Relaxed surfaces of BeGeP2 (I-42d)

Miller indices refer to the conventional cell with roughly a = 5.2 Å, c = 10.4 Å. A slab's termination, or an adsorbate's site, needn't be the most stable one. Unless it was free, the lattice is the bulk crystal's, which may come from another functional.

A (110) slab (6 Be, 6 Ge and 12 P atoms), relaxed in r2SCAN:
24
Lattice="6.3614 0 0 -2.135 5.9924 0 0 0 23.2535" pbc="T T F"
P 0.018 2.316 6.893
P 2.006 5.196 6.851
Ge 6.082 0.097 7.422
Be 1.928 3.165 7.449
P 3.181 2.124 8.799
Be 1.153 5.948 8.786
Ge -1.018 2.973 8.862
P -0.915 5.287 8.95
P 2.219 5.276 10.583
Ge 2.172 2.95 10.738
Be -2.079 5.971 10.714
P -0.011 2.145 10.809
P -1.079 5.141 12.445
Be -1.011 2.975 12.539
Ge 1.105 5.947 12.515
P 3.286 2.28 12.67
P 0.153 2.291 14.304
Ge -2.086 5.969 14.392
Be 2.221 2.951 14.467
P 2.113 5.12 14.454
Be 2.996 0.169 15.804
Ge 5.014 3.093 15.831
P 3.074 2.2 16.403
P -1.05 5.312 16.361

A (102) slab (12 Be, 12 Ge and 24 P atoms), relaxed in r2SCAN:
48
Lattice="5.1852 0 0 0 14.6848 0 0 0 23.2655" pbc="T T F"
P 1.266 3.727 6.86
P 1.37 7.33 6.86
P 1.208 10.896 6.863
P 1.177 14.649 6.872
Be 2.344 5.541 7.403
Be 2.333 9.144 7.398
Ge 2.301 12.715 7.435
Ge 2.338 1.816 7.474
Ge 0.123 7.355 8.754
P 3.977 9.28 8.754
Be 0.099 11.011 8.815
Ge 0.057 3.715 8.872
P 3.834 5.54 8.888
P 4.096 12.835 8.876
Be 0.058 14.668 8.851
P 4.003 1.737 9.01
P 1.368 0.083 10.6
P 1.491 3.68 10.717
Be 2.662 5.522 10.735
Ge 2.673 9.158 10.696
P 1.235 11.004 10.696
Ge 2.664 12.837 10.742
Be 2.641 1.842 10.753
P 1.339 7.254 10.778
Ge 0.071 0.026 12.524
P 3.932 5.609 12.487
Be 0.069 7.341 12.531
P 4.084 9.183 12.549
Be 0.049 11.021 12.512
P 3.827 1.859 12.57
Ge 0.08 3.705 12.57
P 3.96 12.78 12.666
P 1.41 11.127 14.255
P 1.504 0.028 14.389
P 1.241 7.324 14.378
Ge 2.649 9.149 14.393
Be 2.65 12.88 14.414
Be 2.692 1.852 14.45
P 1.385 3.584 14.512
Ge 2.716 5.509 14.511
Ge 4.893 0.149 15.831
Ge 4.931 11.047 15.792
Be 4.925 3.72 15.868
Be 4.937 7.322 15.863
P 3.801 1.968 16.403
P 3.962 5.533 16.405
P 3.859 9.136 16.405
P 3.77 12.899 16.393

A (112) slab (8 Be, 8 Ge and 16 P atoms), relaxed in r2SCAN with the first 16 atoms held:
32
Lattice="6.3614 0 0 0 7.3329 0 0 0 23.7143" pbc="T T F"
P 2.173 3.573 9.946
P 5.353 5.593 9.946
P 2.065 0.094 10.099
P 5.245 1.74 10.099
Be 0 0 10.772
Be 3.181 1.833 10.772
Ge 0 3.666 10.772
Ge 3.181 5.5 10.772
P 3.24 1.927 12.942
P 0.059 7.239 12.942
P 6.313 3.76 13.096
P 3.132 5.406 13.096
Ge 4.248 0 13.768
Ge 1.068 1.833 13.768
Be 4.248 3.666 13.768
Be 1.068 5.5 13.768
P 1.039 1.89 6.835
P 4.22 7.276 6.835
P 4.122 3.772 7.433
P 0.942 5.394 7.433
Ge 2.096 0.039 7.736
Ge 5.277 1.795 7.736
Be 2.042 3.595 7.69
Be 5.223 5.571 7.69
P 4.284 3.657 15.968
P 1.103 5.509 15.968
P 4.236 0.047 16.109
P 1.055 1.787 16.109
Be 5.307 1.864 16.294
Be 2.126 7.302 16.294
Ge 2.178 3.679 17.02
Ge 5.359 5.487 17.02

A (001) slab (12 Be, 12 Ge and 24 P atoms), relaxed in r2SCAN:
48
Lattice="5.1852 0 0 0 10.3703 0 0 0 29.4956" pbc="T T F"
P 1.817 3.419 6.941
P 3.319 1.725 6.953
Ge 5.166 2.575 8.174
Ge 0.566 8.344 8.255
Be 2.801 0.341 8.476
Be 2.346 4.775 8.479
P 1.355 6.454 9.424
P 3.806 9.067 9.463
P 1.299 1.266 9.599
P 3.851 3.889 9.597
Be 2.564 2.593 10.835
Be 2.592 7.771 10.76
Ge 5.179 5.238 10.875
Ge 5.121 10.354 10.911
P 1.284 3.775 12.145
P 3.854 6.648 12.142
P 1.283 8.909 12.131
P 3.823 1.428 12.171
Be 5.153 2.597 13.438
Ge 2.576 5.194 13.446
Be 5.166 7.781 13.448
Ge 2.547 10.357 13.462
P 1.111 1.296 14.748
P 4.002 3.892 14.745
P 1.137 6.481 14.748
P 4.002 9.071 14.751
Ge 2.547 2.606 16.034
Be 5.166 5.182 16.048
Ge 2.576 7.769 16.049
Be 5.153 10.366 16.058
P 3.823 1.164 17.325
P 1.283 4.054 17.364
P 3.854 6.315 17.353
P 1.284 9.188 17.35
Ge 5.121 2.609 18.584
Ge 5.179 7.725 18.621
Be 2.564 0 18.66
Be 2.592 5.192 18.736
P 1.299 1.326 19.896
P 3.851 9.074 19.898
P 3.806 3.896 20.033
P 1.355 6.509 20.071
Be 2.801 2.251 21.02
Be 2.346 8.188 21.017
Ge 0.566 4.618 21.24
Ge 5.166 0.017 21.321
P 3.319 0.868 22.543
P 1.817 9.543 22.555

A (211) slab (10 Be, 10 Ge and 20 P atoms), relaxed in r2SCAN with the first 15 atoms held:
40
Lattice="6.3614 0 0 0.0218 9.7077 0 0 0 25.0491" pbc="T T F"
P 2.184 1.977 10.686
Ge 3.203 7.631 10.911
P 1.03 8.36 11.309
Ge 2.135 4.164 11.477
P 6.324 4.964 11.702
Be 1.068 0.697 12.042
P 5.364 1.355 12.21
Be 0.022 6.938 12.608
P 4.319 7.525 12.949
Ge 5.316 3.471 13.174
P 3.143 4.201 13.573
Ge 4.248 0.005 13.74
P 2.076 0.805 13.965
Be 3.203 6.246 14.306
P 1.138 6.904 14.473
Ge 4.476 3.593 6.933
P 2.12 3.562 7.09
P 0.979 0.006 7.54
P 6.266 6.124 8.186
Be 2.857 9.292 8.155
Be 1.798 5.266 8.338
Ge 1.099 2.135 8.604
P 5.255 2.779 9.01
Ge 0.111 8.195 9.12
P 4.334 9.129 9.536
Be 5.361 4.866 9.721
P 3.262 5.521 9.927
Be 4.245 1.446 10.351
Be 2.179 2.765 14.932
P 0.107 3.354 15.273
Ge 1.094 8.967 15.511
P 5.202 0.069 15.899
Ge 0.146 5.569 16.002
P 4.375 6.352 16.22
Be 4.983 2.197 16.252
Be 3.946 8.296 16.786
P 3.081 2.643 17.035
Ge 3.037 4.847 17.21
P 2 8.368 17.628
P 1.336 6.23 17.971

A (116) slab (14 Be, 14 Ge and 28 P atoms), relaxed in r2SCAN with the first 24 atoms held:
56
Lattice="7.3329 0 0 0 12.166 0 0 0 23.7318" pbc="T T F"
Ge 0 2.221 10.083
Be 3.666 2.221 10.083
Ge 1.833 8.304 10.083
Be 5.5 8.304 10.083
P 0.094 4.519 10.435
P 1.74 10.602 10.435
P 3.573 4.349 10.515
P 5.593 10.432 10.515
Be 1.833 4.989 11.65
Ge 5.5 4.989 11.65
Be 0 11.072 11.65
Ge 3.666 11.072 11.65
P 3.76 1.204 12.002
P 5.406 7.287 12.002
P 7.239 1.035 12.082
P 1.927 7.118 12.082
Ge 1.833 1.675 13.217
Be 5.5 1.675 13.217
Ge 0 7.758 13.217
Be 3.666 7.758 13.217
P 5.593 3.803 13.648
P 1.74 3.972 13.568
P 3.573 9.886 13.648
P 0.094 10.055 13.568
P 5.593 5.091 7.141
P 3.573 11.174 7.141
P 1.801 5.177 7.185
P 0.032 11.26 7.185
Ge 1.006 3.104 7.331
Ge 0.828 9.187 7.331
Be 6.021 3.122 7.447
Be 3.145 9.205 7.447
Ge 3.743 5.447 8.416
Be 7.293 5.539 8.418
Ge 5.423 11.53 8.416
Be 1.873 11.622 8.418
P 1.931 1.62 8.915
P 5.398 1.696 8.892
P 7.235 7.703 8.915
P 3.768 7.779 8.892
Be 0.063 4.324 14.789
Be 1.77 10.407 14.789
Ge 3.611 4.389 14.86
Ge 5.555 10.472 14.86
P 1.937 0.344 15.208
P 5.414 0.689 15.239
P 7.229 6.427 15.208
P 3.752 6.772 15.239
Be 3.55 1.428 15.999
Ge 0.118 1.461 16.008
Ge 1.715 7.544 16.008
Be 5.616 7.511 15.999
P 0.768 3.437 16.814
P 1.066 9.52 16.814
P 3.01 3.277 16.863
P 6.156 9.36 16.863

A (213) slab (24 Be, 24 Ge and 48 P atoms), relaxed in r2SCAN with the first 36 atoms held:
96
Lattice="6.3614 0 0 -2.135 22.8003 0 0 0 25.4635" pbc="T T F"
P 4.2 5.767 10.662
P -0.049 17.167 10.662
Ge 5.316 3.731 10.805
Ge 1.068 15.132 10.805
P 1.019 7.355 11.095
P 3.132 18.755 11.095
Be 2.135 5.5 11.286
Be 4.248 16.9 11.286
P 4.308 9.164 11.429
P 0.059 20.565 11.429
Be 5.316 7.269 11.768
Be 1.068 18.669 11.768
P 1.127 11.114 11.96
P 3.24 22.514 11.96
Ge 2.135 9.038 12.25
Ge 4.248 20.438 12.25
P 2.087 1.442 12.589
P 4.2 12.842 12.589
Ge 5.316 10.807 12.732
Ge 1.068 22.207 12.732
P 5.267 3.03 13.022
P 1.019 14.43 13.022
Be 0.022 1.175 13.214
Be 2.135 12.575 13.214
P 2.194 4.839 13.356
P 4.308 16.239 13.356
Be 3.203 2.944 13.695
Be -1.046 14.344 13.695
P 5.375 6.789 13.887
P 1.127 18.189 13.887
Ge 0.022 4.713 14.177
Ge 2.135 16.113 14.177
P 2.087 8.517 14.517
P 4.2 19.918 14.517
Ge 3.203 6.481 14.659
Ge -1.046 17.882 14.659
P 3.129 4.856 6.934
P -1.129 16.254 6.947
Ge 0.048 21.829 7.151
P 2.165 17.871 7.417
P 0.042 6.508 7.468
Be 3.784 3.355 8.021
Be -0.5 14.719 8.026
Be 1.34 4.94 8.092
P 3.239 8.399 8.081
Be 3.449 16.32 8.123
P -1.021 19.793 8.208
Ge 0.046 17.688 8.344
Ge 4.258 6.335 8.358
P 1.938 21.49 8.723
Ge 1.093 8.047 8.843
Ge 3.078 19.477 8.797
P 1.018 0.25 9.032
P 3.141 11.74 8.995
P -0.077 10.027 9.113
Be 4.186 9.893 9.289
P 4.303 2.055 9.517
P 0.024 13.459 9.55
Be -0.082 21.225 9.515
Be 5.309 0.121 9.739
Be 1.165 11.594 9.751
P 1.121 3.994 10.007
P 3.24 15.407 10.047
Ge 2.094 1.879 10.286
Ge 4.155 13.264 10.297
P 5.241 10.108 14.904
P 1.013 21.472 14.853
Be 2.121 19.673 15.043
Be 0.009 8.25 15.138
P 0.116 0.517 15.346
P 2.148 12.001 15.383
Be 3.194 10.079 15.569
Be -0.994 21.445 15.571
P 3.208 2.304 15.908
P -1.121 13.887 15.859
Ge 4.303 0.225 16.099
Ge -0.087 11.802 16.112
P 0.056 4.083 16.448
P 2.098 15.697 16.492
Be 4.312 3.969 16.627
Be 0.008 15.478 16.655
P 3.271 5.821 16.9
Ge 1.088 1.972 17.023
Ge 3.155 13.498 17.039
P -1.157 17.274 16.977
Be 1.182 5.766 17.092
Be 3.12 17.465 17.142
P 2.144 19.382 17.239
P 0.109 7.548 17.26
P 3.705 9.593 17.645
Ge -0.052 19.188 17.589
P -0.444 21.348 17.905
Ge 1.041 9.544 17.968
P 1.799 21.524 18.103
P -0.923 10.868 18.254
Ge 4.382 7.369 18.436

A (111) slab (12 Be, 12 Ge and 24 P atoms), relaxed in r2SCAN with the first 19 atoms held:
48
Lattice="7.3329 0 0 -3.6665 11.0246 0 0 0 23.9294" pbc="T T F"
Be 1.833 1.842 10.064
Ge 5.5 1.842 10.064
P 1.74 8.611 10.408
P -1.74 8.548 10.584
Be 0 9.805 10.928
Ge 3.666 9.805 10.928
P 3.76 5.55 11.272
P -0.094 5.487 11.449
Be -1.833 6.744 11.793
Ge 1.833 6.744 11.793
P 1.74 2.489 12.137
P 5.593 2.426 12.313
Be 0 3.683 12.657
Ge 3.666 3.683 12.657
P 0.094 10.452 13.001
P 3.573 10.39 13.178
Ge 1.833 0.622 13.522
Be 5.5 0.622 13.522
P -1.927 7.391 13.866
P -1.907 9.747 6.896
P 1.939 9.726 6.874
P 0.072 6.682 7.704
Ge 0.073 10.519 7.74
Be 3.65 10.571 7.777
Be 1.745 7.967 8.238
P 3.518 6.774 8.298
Ge -1.804 7.878 8.295
P 5.449 3.631 8.6
P 1.949 3.692 9.081
Be 3.729 4.841 9.127
Ge -0.012 4.884 9.153
P 0.098 0.66 9.57
P 3.574 0.603 9.743
P 1.961 7.36 14.036
Ge -0.004 8.574 14.382
Be 3.696 8.616 14.448
P 0.063 4.284 14.806
Be 1.829 5.411 14.846
P 3.651 4.318 14.943
Ge -1.76 5.62 15.369
P 5.547 1.331 15.66
Be 3.706 2.317 15.683
P 1.904 1.237 15.776
Ge 0.081 2.591 16.498
Ge 1.937 10.226 16.454
Be -1.822 10.256 16.459
P 3.795 9.023 16.647
P -0.039 9.055 16.648

A (101) slab (12 Be, 12 Ge and 24 P atoms), relaxed in r2SCAN with the first 20 atoms held:
48
Lattice="6.3614 0 0 -2.135 9.47 0 0 0 28.4004" pbc="T T F"
P 3.132 2.716 11.59
P -1.116 7.451 11.59
Be 1.068 2.363 12.17
Be 3.181 7.098 12.17
P 0.059 4.232 12.632
P 2.173 8.967 12.632
Ge 4.248 3.782 13.33
Ge 0 8.517 13.33
P 1.127 1.062 13.91
P 3.24 5.797 13.91
Ge 5.316 0.467 14.49
Ge 1.068 5.202 14.49
P 4.2 2.384 15.189
P -0.049 7.119 15.189
Be 2.135 1.886 15.65
Be 4.248 6.621 15.65
P 1.019 3.659 16.23
P 3.132 8.394 16.23
Be 5.316 3.306 16.81
Be 1.068 8.041 16.81
P 1.209 5.995 7.166
P 1.945 3.981 7.807
Be -0.748 6.319 7.942
P 4.368 8.039 7.877
Ge 2.228 7.508 8.7
Ge 0.214 3.08 9.04
P 3.317 0.106 9.088
P 5.213 4.837 9.336
Ge -0.933 8.924 9.737
Ge 3.05 4.323 9.929
P -0.008 1.352 10.501
P 2.045 6.236 10.638
Be 4.219 0.89 10.92
Be 0.008 5.709 11.069
P 2.226 0.431 17.219
P 4.312 5.195 17.312
Ge 2.151 4.688 17.993
Ge -2.05 9.458 17.962
P 5.354 1.971 18.516
P 1.048 6.716 18.593
Ge 3.318 0.976 19.212
Ge -1.158 6.194 19.247
Be 2.132 8.159 19.67
P 2.122 3.054 19.82
P 4.217 8.224 19.932
Be -0.035 3.16 19.981
Be 3.708 3.983 20.696
P -0.879 4.78 21.09
